Relaxed structures from a DFT study of aniline adsorbed on fluorinated β-Ga2O3(010), with 2.9 terminal F and 8.7 bridging F per nm²

They can include metastable forms and reference structures, such as a clean host or a free molecule. Learned potentials proposed many of the starting structures, and made any amorphous part.

A slab (C6F32Ga48H7NO56), relaxed in r2SCAN+rVV10 with the first 48 atoms held:
150
Lattice="11.595 0 0 -2.9132 11.8541 0 0 0 31" pbc="T T F"
F 0.421 1.846 5.002
F 6.207 1.847 5.006
F 2.45 10.017 5.001
F 8.243 10.016 5
F 1.438 5.93 5.186
F 7.235 5.929 5.186
F 4.337 5.929 5.371
F 10.134 5.93 5.371
Ga 0.072 5.023 6.224
Ga 5.868 5.022 6.224
Ga 2.802 6.839 6.224
Ga 8.6 6.838 6.224
F 1.545 0.019 6.572
F 7.342 0.02 6.572
Ga 1.179 1.976 6.566
Ga 6.975 1.976 6.567
O 1.456 3.825 6.609
F 4.438 3.794 6.647
O 7.253 3.825 6.608
F 10.237 3.793 6.646
O 1.418 8.035 6.608
O 7.216 8.034 6.609
F -1.565 8.067 6.646
F 4.232 8.066 6.645
Ga 1.692 9.885 6.566
Ga 7.489 9.884 6.566
F 1.327 11.842 6.574
F 7.125 11.844 6.573
O 0.003 5.939 7.832
O 2.871 5.923 7.832
O 5.801 5.938 7.832
O 8.669 5.922 7.832
O 2.711 2.022 7.922
O 8.508 2.022 7.923
Ga 2.882 4.02 7.894
Ga 8.68 4.019 7.893
Ga -0.009 7.841 7.893
Ga 5.79 7.84 7.894
O 0.161 9.838 7.921
O 5.959 9.839 7.92
Ga 4.268 1.071 8.055
Ga 10.066 1.071 8.054
O 0.104 1.823 8.086
O 5.9 1.823 8.087
O 2.77 10.037 8.085
O 8.567 10.038 8.085
Ga -1.396 10.79 8.053
Ga 4.402 10.79 8.053
Ga -0.042 4.85 9.321
Ga 5.767 4.838 9.308
Ga 2.905 7.022 9.309
Ga 8.705 7.007 9.323
O 4.159 3.962 9.371
O 9.953 3.961 9.375
O -1.287 7.889 9.375
O 4.513 7.894 9.369
O 7.333 3.833 9.471
O 1.537 3.855 9.467
O 1.335 8.02 9.468
O 7.133 8.012 9.468
O 4.256 0.066 9.587
O 10.07 0.061 9.585
Ga 7.144 1.834 9.571
Ga 1.34 1.861 9.561
Ga 1.539 10.01 9.565
Ga 7.328 10.006 9.564
O -1.397 11.806 9.585
O 4.406 11.777 9.619
O 5.857 5.865 10.844
O 2.809 5.999 10.85
Ga 2.979 4.087 10.877
Ga 8.776 4.051 10.895
O 0.064 5.878 10.856
O 8.608 5.971 10.855
Ga -0.117 7.795 10.894
Ga 5.691 7.783 10.875
O 2.786 2.099 10.991
O 8.588 2.063 10.993
O 0.075 9.781 10.976
O 5.88 9.776 10.992
Ga 4.357 1.09 11.126
Ga 10.17 1.085 11.124
O 5.985 1.928 11.098
O 0.17 1.987 11.079
O 2.699 9.915 11.085
O 8.504 9.895 11.08
Ga -1.491 10.788 11.129
Ga 4.31 10.791 11.213
Ga 5.867 4.815 12.347
O 4.21 4.127 12.353
O 10.023 4.12 12.371
Ga 0.053 4.878 12.392
Ga 2.803 7.036 12.358
Ga 8.62 6.965 12.393
O -1.351 7.726 12.386
O 4.452 7.748 12.365
O 1.617 3.938 12.538
O 7.428 3.898 12.512
O 7.066 7.917 12.504
O 1.237 7.951 12.507
O 1.446 0.033 12.613
O 4.276 0.024 12.616
O 10.138 0 12.61
Ga 1.446 1.931 12.563
Ga 7.236 1.86 12.61
Ga 1.419 9.978 12.563
Ga 7.227 9.952 12.557
O 4.334 11.808 12.77
F -0.105 2.154 13.816
F 5.667 2.209 13.769
F 5.881 5.899 13.83
Ga 5.585 7.89 13.828
F 2.912 9.698 13.761
O 5.841 9.716 13.844
F 8.78 9.705 13.807
O -0.027 9.762 13.82
O 8.672 2.116 13.852
O 2.855 2.158 13.888
Ga 3.135 3.993 13.864
Ga 8.943 3.953 13.882
F 0.098 5.936 13.884
F 8.577 5.914 13.898
F 2.805 5.993 13.878
Ga -0.25 7.912 13.881
Ga 4.218 0.935 14.233
Ga 10.068 0.915 14.217
Ga -1.402 10.96 14.216
Ga 4.406 10.86 14.444
F 5.603 0.117 15.119
F -2.895 11.852 15.079
F 2.806 0.024 15.262
F 8.851 0.021 15.295
F 3.877 4.293 15.436
F 9.678 4.098 15.465
F -0.786 7.751 15.537
H 4.41 6.709 15.731
N 5.019 7.525 15.676
H 4.54 8.382 16.011
F 4.193 10.041 16.026
C 6.261 7.29 16.417
H 6.788 9.376 16.395
H 5.938 5.172 16.552
C 7.095 8.373 16.669
C 6.611 5.995 16.768
C 8.32 8.136 17.279
C 7.841 5.78 17.377
H 8.988 8.965 17.474
H 8.14 4.772 17.636
C 8.699 6.844 17.622
H 9.671 6.667 18.062

A slab (C6F32Ga48H7NO56), relaxed in r2SCAN+rVV10 with the first 48 atoms held:
150
Lattice="11.595 0 0 -2.9132 11.8541 0 0 0 31" pbc="T T F"
F 0.421 1.846 5.002
F 6.207 1.847 5.006
F 2.45 10.017 5.001
F 8.243 10.016 5
F 1.438 5.93 5.186
F 7.235 5.929 5.186
F 4.337 5.929 5.371
F 10.134 5.93 5.371
Ga 0.072 5.023 6.224
Ga 5.868 5.022 6.224
Ga 2.802 6.839 6.224
Ga 8.6 6.838 6.224
F 1.545 0.019 6.572
F 7.342 0.02 6.572
Ga 1.179 1.976 6.566
Ga 6.975 1.976 6.567
O 1.456 3.825 6.609
F 4.438 3.794 6.647
O 7.253 3.825 6.608
F 10.237 3.793 6.646
O 1.418 8.035 6.608
O 7.216 8.034 6.609
F -1.565 8.067 6.646
F 4.232 8.066 6.645
Ga 1.692 9.885 6.566
Ga 7.489 9.884 6.566
F 1.327 11.842 6.574
F 7.125 11.844 6.573
O 0.003 5.939 7.832
O 2.871 5.923 7.832
O 5.801 5.938 7.832
O 8.669 5.922 7.832
O 2.711 2.022 7.922
O 8.508 2.022 7.923
Ga 2.882 4.02 7.894
Ga 8.68 4.019 7.893
Ga -0.009 7.841 7.893
Ga 5.79 7.84 7.894
O 0.161 9.838 7.921
O 5.959 9.839 7.92
Ga 4.268 1.071 8.055
Ga 10.066 1.071 8.054
O 0.104 1.823 8.086
O 5.9 1.823 8.087
O 2.77 10.037 8.085
O 8.567 10.038 8.085
Ga -1.396 10.79 8.053
Ga 4.402 10.79 8.053
Ga -0.031 4.845 9.316
Ga 5.755 4.848 9.323
Ga 2.909 7.012 9.321
Ga 8.704 7.014 9.319
O 4.156 3.959 9.376
O 9.954 3.972 9.376
O -1.284 7.89 9.378
O 4.514 7.891 9.37
O 1.533 3.835 9.47
O 7.336 3.857 9.469
O 1.333 8.01 9.469
O 7.135 8.019 9.467
O 4.266 0.059 9.583
O 10.055 0.064 9.585
Ga 1.343 1.839 9.568
Ga 7.141 1.863 9.558
Ga 1.526 10.002 9.557
Ga 7.339 10.009 9.565
O -1.393 11.78 9.613
O 4.404 11.806 9.584
O 2.812 5.97 10.848
Ga 2.978 4.056 10.894
Ga 8.774 4.093 10.886
O 0.061 5.864 10.858
O 5.866 5.876 10.859
O 8.613 6.01 10.871
Ga -0.113 7.78 10.891
Ga 5.694 7.79 10.884
O 2.788 2.067 10.992
O 8.582 2.098 10.984
O 0.079 9.773 10.991
O 5.877 9.783 10.983
Ga 4.368 1.086 11.118
Ga 10.149 1.085 11.126
O 0.181 1.924 11.092
O 5.966 1.978 11.073
O 2.702 9.903 11.069
O 8.5 9.905 11.087
Ga 4.305 10.785 11.125
Ga -1.49 10.789 11.196
O 4.452 7.744 12.344
O 4.226 4.127 12.373
O 9.999 4.123 12.367
Ga 0.059 4.819 12.37
Ga 5.85 4.893 12.406
Ga 2.842 6.964 12.387
Ga 8.62 7.04 12.395
O -1.316 7.735 12.418
O 1.623 3.89 12.507
O 7.401 3.936 12.537
O 1.294 7.924 12.498
O 7.043 7.955 12.521
Ga 1.43 9.961 12.544
O 4.333 0.008 12.608
O 7.248 0.02 12.614
O 10.079 0.008 12.614
Ga 1.434 1.87 12.599
Ga 7.235 1.924 12.551
Ga 7.205 9.96 12.561
O -1.465 11.817 12.748
F -0.14 2.208 13.756
F 5.687 2.155 13.81
O 0.042 9.723 13.831
F 2.974 9.732 13.784
F 8.726 9.717 13.766
O 2.866 2.111 13.859
O 8.64 2.139 13.85
Ga 3.139 3.951 13.88
Ga 8.913 3.986 13.876
F 0.073 5.882 13.861
F 2.747 5.892 13.871
F 5.892 5.969 13.905
F 8.586 5.965 13.888
Ga -0.115 7.859 13.854
Ga 5.493 7.919 13.886
O 5.789 9.751 13.871
Ga 4.271 0.919 14.215
Ga 10.006 0.944 14.214
Ga 4.395 10.955 14.223
Ga -1.385 10.841 14.381
F 5.809 0.008 15.083
F 11.415 0.147 15.108
F 3.037 0.019 15.308
F 8.608 0.032 15.266
F 4.435 7.737 15.277
F 3.897 4.105 15.451
F 9.54 4.156 15.499
F -0.368 7.683 15.6
H 8.991 7.585 15.85
H -0.946 9.258 16.233
N -1.617 10.04 16.239
C 8.306 8.246 16.363
H 6.759 6.772 16.526
C 8.684 9.547 16.678
C 7.053 7.791 16.752
H -1.27 10.748 16.881
C 7.839 10.377 17.395
C 6.188 8.624 17.458
H 8.142 11.391 17.63
H 5.208 8.263 17.739
C 6.589 9.91 17.785
H 5.928 10.565 18.34

A slab (C6F32Ga48H7NO56), relaxed in r2SCAN+rVV10 with the first 48 atoms held:
150
Lattice="11.595 0 0 -2.9132 11.8541 0 0 0 31" pbc="T T F"
F 0.421 1.846 5.002
F 6.207 1.847 5.006
F 2.45 10.017 5.001
F 8.243 10.016 5
F 1.438 5.93 5.186
F 7.235 5.929 5.186
F 4.337 5.929 5.371
F 10.134 5.93 5.371
Ga 0.072 5.023 6.224
Ga 5.868 5.022 6.224
Ga 2.802 6.839 6.224
Ga 8.6 6.838 6.224
F 1.545 0.019 6.572
F 7.342 0.02 6.572
Ga 1.179 1.976 6.566
Ga 6.975 1.976 6.567
O 1.456 3.825 6.609
F 4.438 3.794 6.647
O 7.253 3.825 6.608
F 10.237 3.793 6.646
O 1.418 8.035 6.608
O 7.216 8.034 6.609
F -1.565 8.067 6.646
F 4.232 8.066 6.645
Ga 1.692 9.885 6.566
Ga 7.489 9.884 6.566
F 1.327 11.842 6.574
F 7.125 11.844 6.573
O 0.003 5.939 7.832
O 2.871 5.923 7.832
O 5.801 5.938 7.832
O 8.669 5.922 7.832
O 2.711 2.022 7.922
O 8.508 2.022 7.923
Ga 2.882 4.02 7.894
Ga 8.68 4.019 7.893
Ga -0.009 7.841 7.893
Ga 5.79 7.84 7.894
O 0.161 9.838 7.921
O 5.959 9.839 7.92
Ga 4.268 1.071 8.055
Ga 10.066 1.071 8.054
O 0.104 1.823 8.086
O 5.9 1.823 8.087
O 2.77 10.037 8.085
O 8.567 10.038 8.085
Ga -1.396 10.79 8.053
Ga 4.402 10.79 8.053
Ga -0.035 4.85 9.321
Ga 5.765 4.846 9.319
Ga 2.905 7.016 9.316
Ga 8.714 7.012 9.322
O 4.158 3.971 9.379
O 9.955 3.97 9.37
O -1.282 7.903 9.375
O 4.515 7.889 9.376
O 7.334 3.842 9.468
O 1.541 3.851 9.47
O 1.341 8.027 9.47
O 7.133 8.004 9.468
O 4.266 0.08 9.614
O 10.064 0.055 9.585
Ga 1.349 1.858 9.557
Ga 7.13 1.851 9.565
Ga 1.531 10.021 9.569
Ga 7.328 9.998 9.558
O -1.392 11.801 9.582
O 4.414 11.797 9.585
O 0.061 5.891 10.848
Ga 2.986 4.081 10.892
Ga 8.775 4.071 10.883
O 5.855 5.851 10.871
O 2.813 5.997 10.859
O 8.602 5.986 10.859
Ga -0.103 7.806 10.894
Ga 5.695 7.768 10.887
O 2.795 2.088 10.991
O 8.592 2.078 10.984
O 0.087 9.794 10.992
O 5.888 9.763 10.984
Ga 10.165 1.076 11.125
O 0.173 1.957 11.068
O 5.97 1.955 11.086
O 2.694 9.937 11.093
O 8.503 9.884 11.073
Ga -1.493 10.775 11.118
Ga 4.32 10.776 11.126
Ga 4.364 1.072 11.197
O 10.015 4.117 12.343
O 4.188 4.127 12.421
Ga 5.847 4.821 12.395
Ga 0.03 4.897 12.387
Ga 2.815 7.042 12.37
Ga 8.619 6.97 12.405
O -1.352 7.735 12.373
O 4.469 7.74 12.367
Ga 1.445 1.899 12.542
O 1.578 3.937 12.497
O 7.425 3.906 12.521
O 7.068 7.927 12.537
O 1.252 7.972 12.508
O 7.305 0 12.615
Ga 7.265 1.901 12.56
Ga 7.235 9.938 12.552
Ga 1.44 9.991 12.6
O 7.222 11.842 12.615
O -1.457 11.853 12.608
O 4.34 0.044 12.749
F -0.098 2.128 13.783
O 2.833 2.138 13.829
F 5.744 2.143 13.763
F 3.014 9.656 13.759
F 8.783 9.708 13.81
O 8.68 2.111 13.874
Ga 8.975 3.943 13.886
Ga 2.982 4.002 13.855
F 5.883 5.899 13.886
F 8.577 5.893 13.904
F 0.131 5.971 13.87
F 2.804 5.98 13.863
Ga -0.266 7.911 13.88
Ga 5.556 7.877 13.876
O 5.83 9.724 13.851
O 0.008 9.75 13.861
Ga 10.075 0.907 14.224
Ga -1.395 10.943 14.216
Ga 4.464 10.919 14.216
Ga 4.26 1.021 14.38
F 11.577 0 15.084
F 3.059 11.717 15.114
F 10.051 4.127 15.264
F -0.158 11.844 15.309
F 5.865 11.83 15.269
F 4.935 7.703 15.501
F -1.026 7.755 15.45
F 3.206 4.173 15.605
H 5.431 4.303 15.82
N 4.497 1.83 16.236
H 3.81 2.597 16.238
C 6.135 3.658 16.329
H 7.648 5.168 16.467
C 5.787 2.352 16.656
C 7.381 4.144 16.703
H 4.176 1.116 16.884
C 6.658 1.544 17.368
C 8.269 3.336 17.409
H 6.38 0.525 17.611
C 7.9 2.042 17.746
H 9.242 3.721 17.683
H 8.58 1.407 18.3

A slab (C6F32Ga48H7NO56), relaxed in r2SCAN+rVV10 with the first 48 atoms held:
150
Lattice="11.595 0 0 -2.9132 11.8541 0 0 0 31" pbc="T T F"
F 0.421 1.846 5.002
F 6.207 1.847 5.006
F 2.45 10.017 5.001
F 8.243 10.016 5
F 1.438 5.93 5.186
F 7.235 5.929 5.186
F 4.337 5.929 5.371
F 10.134 5.93 5.371
Ga 0.072 5.023 6.224
Ga 5.868 5.022 6.224
Ga 2.802 6.839 6.224
Ga 8.6 6.838 6.224
F 1.545 0.019 6.572
F 7.342 0.02 6.572
Ga 1.179 1.976 6.566
Ga 6.975 1.976 6.567
O 1.456 3.825 6.609
F 4.438 3.794 6.647
O 7.253 3.825 6.608
F 10.237 3.793 6.646
O 1.418 8.035 6.608
O 7.216 8.034 6.609
F -1.565 8.067 6.646
F 4.232 8.066 6.645
Ga 1.692 9.885 6.566
Ga 7.489 9.884 6.566
F 1.327 11.842 6.574
F 7.125 11.844 6.573
O 0.003 5.939 7.832
O 2.871 5.923 7.832
O 5.801 5.938 7.832
O 8.669 5.922 7.832
O 2.711 2.022 7.922
O 8.508 2.022 7.923
Ga 2.882 4.02 7.894
Ga 8.68 4.019 7.893
Ga -0.009 7.841 7.893
Ga 5.79 7.84 7.894
O 0.161 9.838 7.921
O 5.959 9.839 7.92
Ga 4.268 1.071 8.055
Ga 10.066 1.071 8.054
O 0.104 1.823 8.086
O 5.9 1.823 8.087
O 2.77 10.037 8.085
O 8.567 10.038 8.085
Ga -1.396 10.79 8.053
Ga 4.402 10.79 8.053
Ga -0.035 4.849 9.321
Ga 5.765 4.846 9.319
Ga 2.905 7.017 9.315
Ga 8.713 7.012 9.323
O 4.158 3.971 9.378
O 9.955 3.969 9.37
O -1.283 7.903 9.375
O 4.515 7.889 9.375
O 7.334 3.842 9.468
O 1.541 3.851 9.469
O 1.34 8.027 9.47
O 7.133 8.004 9.468
O 4.266 0.079 9.614
O 10.064 0.055 9.585
Ga 1.349 1.858 9.557
Ga 7.13 1.851 9.565
Ga 1.531 10.021 9.569
Ga 7.328 9.998 9.558
O -1.392 11.801 9.582
O 4.414 11.797 9.585
O 0.062 5.891 10.847
Ga 2.986 4.081 10.891
Ga 8.775 4.07 10.883
O 5.856 5.851 10.871
O 2.813 5.997 10.858
O 8.603 5.985 10.859
Ga -0.104 7.806 10.894
Ga 5.694 7.768 10.886
O 2.795 2.087 10.99
O 8.593 2.078 10.983
O 0.086 9.794 10.992
O 5.887 9.762 10.984
Ga 10.165 1.075 11.125
O 0.173 1.957 11.068
O 5.97 1.955 11.086
O 2.693 9.937 11.092
O 8.503 9.883 11.073
Ga -1.494 10.775 11.117
Ga 4.32 10.776 11.126
Ga 4.364 1.072 11.196
O 10.017 4.117 12.343
O 4.191 4.126 12.417
Ga 5.849 4.822 12.395
Ga 0.032 4.897 12.385
Ga 2.814 7.042 12.37
Ga 8.619 6.968 12.406
O -1.352 7.734 12.373
O 4.469 7.738 12.367
Ga 1.445 1.9 12.543
O 1.58 3.937 12.497
O 7.426 3.906 12.521
O 7.068 7.925 12.537
O 1.251 7.971 12.507
O 1.455 -0.001 12.608
O 7.304 -0.001 12.614
Ga 7.265 1.901 12.56
Ga 7.234 9.937 12.551
Ga 1.44 9.991 12.599
O 7.222 11.841 12.615
O 4.338 0.044 12.748
F -0.099 2.129 13.783
O 2.832 2.139 13.83
F 5.743 2.144 13.765
F 3.014 9.653 13.757
F 8.783 9.707 13.81
O 8.681 2.111 13.872
Ga 8.978 3.942 13.885
Ga 2.99 4.003 13.853
F 5.883 5.897 13.888
F 8.575 5.891 13.905
F 0.126 5.968 13.87
F 2.799 5.979 13.861
Ga -0.266 7.911 13.88
Ga 5.555 7.875 13.876
O 5.829 9.722 13.85
O 0.008 9.75 13.86
Ga 10.075 0.906 14.223
Ga -1.396 10.943 14.215
Ga 4.463 10.918 14.214
Ga 4.259 1.02 14.38
F 11.575 0 15.083
F 3.055 11.716 15.107
F 10.036 4.125 15.277
F -0.162 11.844 15.308
F 5.862 11.83 15.266
F 4.927 7.704 15.499
F -1.024 7.754 15.45
F 3.25 4.18 15.598
H 5.48 4.277 15.847
N 4.49 1.821 16.239
H 3.818 2.602 16.234
C 6.164 3.615 16.361
H 7.71 5.089 16.521
C 5.785 2.315 16.679
C 7.417 4.07 16.749
H 4.145 1.111 16.88
C 6.63 1.484 17.395
C 8.282 3.237 17.454
H 6.325 0.471 17.631
H 9.263 3.597 17.733
C 7.88 1.951 17.783
H 8.542 1.296 18.337

A slab (C6F32Ga48H7NO56), relaxed in r2SCAN+rVV10 with the first 48 atoms held:
150
Lattice="11.595 0 0 -2.9132 11.8541 0 0 0 31" pbc="T T F"
F 0.421 1.846 5.002
F 6.207 1.847 5.006
F 2.45 10.017 5.001
F 8.243 10.016 5
F 1.438 5.93 5.186
F 7.235 5.929 5.186
F 4.337 5.929 5.371
F 10.134 5.93 5.371
Ga 0.072 5.023 6.224
Ga 5.868 5.022 6.224
Ga 2.802 6.839 6.224
Ga 8.6 6.838 6.224
F 1.545 0.019 6.572
F 7.342 0.02 6.572
Ga 1.179 1.976 6.566
Ga 6.975 1.976 6.567
O 1.456 3.825 6.609
F 4.438 3.794 6.647
O 7.253 3.825 6.608
F 10.237 3.793 6.646
O 1.418 8.035 6.608
O 7.216 8.034 6.609
F -1.565 8.067 6.646
F 4.232 8.066 6.645
Ga 1.692 9.885 6.566
Ga 7.489 9.884 6.566
F 1.327 11.842 6.574
F 7.125 11.844 6.573
O 0.003 5.939 7.832
O 2.871 5.923 7.832
O 5.801 5.938 7.832
O 8.669 5.922 7.832
O 2.711 2.022 7.922
O 8.508 2.022 7.923
Ga 2.882 4.02 7.894
Ga 8.68 4.019 7.893
Ga -0.009 7.841 7.893
Ga 5.79 7.84 7.894
O 0.161 9.838 7.921
O 5.959 9.839 7.92
Ga 4.268 1.071 8.055
Ga 10.066 1.071 8.054
O 0.104 1.823 8.086
O 5.9 1.823 8.087
O 2.77 10.037 8.085
O 8.567 10.038 8.085
Ga -1.396 10.79 8.053
Ga 4.402 10.79 8.053
Ga -0.045 4.85 9.319
Ga 5.767 4.841 9.312
Ga 2.907 7.022 9.311
Ga 8.706 7.01 9.322
O 4.158 3.968 9.374
O 9.951 3.961 9.376
O -1.286 7.894 9.38
O 4.516 7.893 9.375
O 7.332 3.833 9.472
O 1.536 3.86 9.463
O 1.337 8.021 9.47
O 7.132 8.012 9.47
O 4.254 0.062 9.582
O 10.069 0.055 9.581
Ga 7.146 1.83 9.572
Ga 1.344 1.864 9.553
Ga 1.545 10.009 9.566
Ga 7.329 10.001 9.567
O -1.396 11.806 9.583
O 4.407 11.771 9.624
Ga 2.975 4.095 10.881
Ga 8.768 4.05 10.896
O 0.06 5.884 10.852
O 5.866 5.862 10.852
O 2.81 6.008 10.856
O 8.622 5.978 10.856
Ga -0.111 7.797 10.895
Ga 5.692 7.78 10.884
O 2.786 2.104 10.974
O 8.585 2.057 10.991
O 0.079 9.778 10.978
O 5.881 9.774 11.008
Ga 4.355 1.094 11.113
Ga 10.167 1.082 11.114
O 5.988 1.918 11.097
O 0.164 1.99 11.063
O 2.703 9.92 11.09
O 8.505 9.886 11.084
Ga -1.492 10.782 11.12
Ga 4.314 10.797 11.231
O 4.198 4.145 12.365
O 10.016 4.111 12.366
Ga 5.864 4.81 12.361
Ga 0.043 4.871 12.379
Ga 2.833 7.027 12.379
Ga 8.646 6.976 12.389
O -1.319 7.728 12.42
O 4.481 7.733 12.391
Ga 1.438 1.935 12.535
O 1.61 3.943 12.511
O 7.431 3.894 12.507
O 7.093 7.927 12.508
O 1.27 7.958 12.517
O 1.438 0.035 12.593
O 4.264 0.031 12.602
Ga 7.233 1.846 12.618
Ga 1.422 9.992 12.559
Ga 7.218 9.951 12.567
O 7.231 11.852 12.601
O 4.344 11.796 12.803
F 5.654 2.236 13.739
F -0.106 2.178 13.796
O 2.823 2.159 13.849
F 5.931 5.882 13.841
Ga 5.641 7.85 13.85
F 2.927 9.722 13.769
F 8.781 9.71 13.826
O -0.026 9.77 13.821
O 8.671 2.111 13.856
Ga 3.109 4.002 13.872
Ga 8.931 3.952 13.877
F 0.076 5.917 13.878
F 8.603 5.929 13.896
F 2.779 5.98 13.892
Ga -0.166 7.907 13.883
O 5.84 9.698 13.882
Ga 10.088 0.932 14.194
Ga 4.187 0.972 14.202
Ga -1.401 10.976 14.198
Ga 4.414 10.823 14.499
F 0.04 0.03 15.064
F 5.551 0.17 15.084
F 2.788 0.04 15.258
F 8.924 0.005 15.288
F 9.636 4.112 15.47
F 3.75 4.169 15.49
F 5.116 7.553 15.514
F -0.301 7.744 15.635
H 3.342 7.675 15.919
N 2.568 8.246 16.236
H 1.64 7.85 16.309
H 4.928 9.444 16.474
C 4.084 10.132 16.545
C 2.784 9.489 16.662
H 0.738 9.754 17.282
C 1.727 10.197 17.284
C 4.3 11.301 17.369
H 5.303 11.697 17.425
C 1.979 11.363 17.95
C 6.194 0.057 18.031
H 4.074 0.012 18.454
H 6.371 0.951 18.614

A slab (F32Ga48O56), relaxed in r2SCAN+rVV10 with the first 48 atoms held:
136
Lattice="11.595 0 0 -2.9132 11.8541 0 0 0 27" pbc="T T F"
F 0.421 1.846 5.002
F 6.207 1.847 5.006
F 2.45 10.017 5.001
F 8.243 10.016 5
F 1.438 5.93 5.186
F 7.235 5.929 5.186
F 4.337 5.929 5.371
F 10.134 5.93 5.371
Ga 0.072 5.023 6.224
Ga 5.868 5.022 6.224
Ga 2.802 6.839 6.224
Ga 8.6 6.838 6.224
F 1.545 0.019 6.572
F 7.342 0.02 6.572
Ga 1.179 1.976 6.566
Ga 6.975 1.976 6.567
O 1.456 3.825 6.609
F 4.438 3.794 6.647
O 7.253 3.825 6.608
F 10.237 3.793 6.646
O 1.418 8.035 6.608
O 7.216 8.034 6.609
F -1.565 8.067 6.646
F 4.232 8.066 6.645
Ga 1.692 9.885 6.566
Ga 7.489 9.884 6.566
F 1.327 11.842 6.574
F 7.125 11.844 6.573
O 0.003 5.939 7.832
O 2.871 5.923 7.832
O 5.801 5.938 7.832
O 8.669 5.922 7.832
O 2.711 2.022 7.922
O 8.508 2.022 7.923
Ga 2.882 4.02 7.894
Ga 8.68 4.019 7.893
Ga -0.009 7.841 7.893
Ga 5.79 7.84 7.894
O 0.161 9.838 7.921
O 5.959 9.839 7.92
Ga 4.268 1.071 8.055
Ga 10.066 1.071 8.054
O 0.104 1.823 8.086
O 5.9 1.823 8.087
O 2.77 10.037 8.085
O 8.567 10.038 8.085
Ga -1.396 10.79 8.053
Ga 4.402 10.79 8.053
Ga -0.044 4.844 9.32
Ga 5.766 4.847 9.329
Ga 2.897 7.013 9.315
Ga 8.71 7.015 9.311
O 4.158 3.974 9.383
O 9.953 3.95 9.373
O -1.284 7.892 9.371
O 4.505 7.889 9.357
O 7.325 3.83 9.48
O 1.538 3.855 9.468
O 1.333 8.016 9.463
O 7.132 8.014 9.452
O 4.255 0.07 9.588
O 10.062 0.068 9.589
Ga 7.135 1.832 9.58
Ga 1.34 1.866 9.562
Ga 1.537 10.014 9.562
Ga 7.324 10.016 9.556
O -1.394 11.812 9.582
O 4.409 11.776 9.621
O 8.6 5.957 10.824
Ga 5.693 7.787 10.833
Ga 8.771 4.046 10.89
Ga 2.979 4.089 10.894
O 0.056 5.867 10.857
O 5.853 5.87 10.883
O 2.806 6 10.861
Ga -0.104 7.789 10.886
O 2.787 2.106 10.994
O 8.576 2.075 11.012
O 0.077 9.782 10.967
O 5.878 9.775 11.001
Ga 4.349 1.083 11.137
Ga 10.16 1.091 11.131
O 5.987 1.903 11.117
O 0.164 1.985 11.08
O 2.697 9.913 11.07
O 8.51 9.905 11.056
Ga -1.482 10.791 11.123
Ga 4.3 10.791 11.219
O 4.437 7.752 12.337
O 4.207 4.159 12.394
O 9.99 4.154 12.381
Ga 0.041 4.876 12.402
Ga 5.845 4.874 12.432
Ga 8.648 6.938 12.361
Ga 2.785 7.024 12.384
O -1.355 7.737 12.35
O 7.097 7.907 12.41
O 1.603 3.932 12.544
O 1.221 7.943 12.494
Ga 7.264 9.963 12.536
O 1.434 0.019 12.613
O 4.267 0.011 12.619
Ga 7.214 1.833 12.641
Ga 1.431 1.919 12.569
O 7.38 3.922 12.572
Ga 1.413 9.966 12.557
O 7.206 11.849 12.611
O 4.347 11.769 12.798
Ga 5.666 7.912 13.679
F 2.91 9.665 13.706
F -0.131 2.144 13.803
O 8.664 2.114 13.848
F 5.655 2.169 13.788
F 8.781 9.693 13.772
O -0.026 9.754 13.826
O 2.844 2.132 13.864
Ga 3.108 3.975 13.894
Ga 8.909 3.955 13.892
F 8.5 5.937 13.882
F 0.087 5.956 13.884
F 2.792 5.976 13.887
Ga -0.294 7.916 13.878
O 5.909 9.663 13.899
F 5.784 6.071 13.988
Ga 4.204 0.911 14.249
Ga 10.044 0.899 14.231
Ga -1.408 10.948 14.225
Ga 4.376 10.805 14.488
F 5.586 0.056 15.118
F 8.678 11.838 15.06
F 2.791 0.016 15.27
F 8.805 -0.001 15.277
F 3.889 4.178 15.441
F -1.092 7.765 15.421
F 9.651 4.145 15.456
F 4.209 9.819 15.934
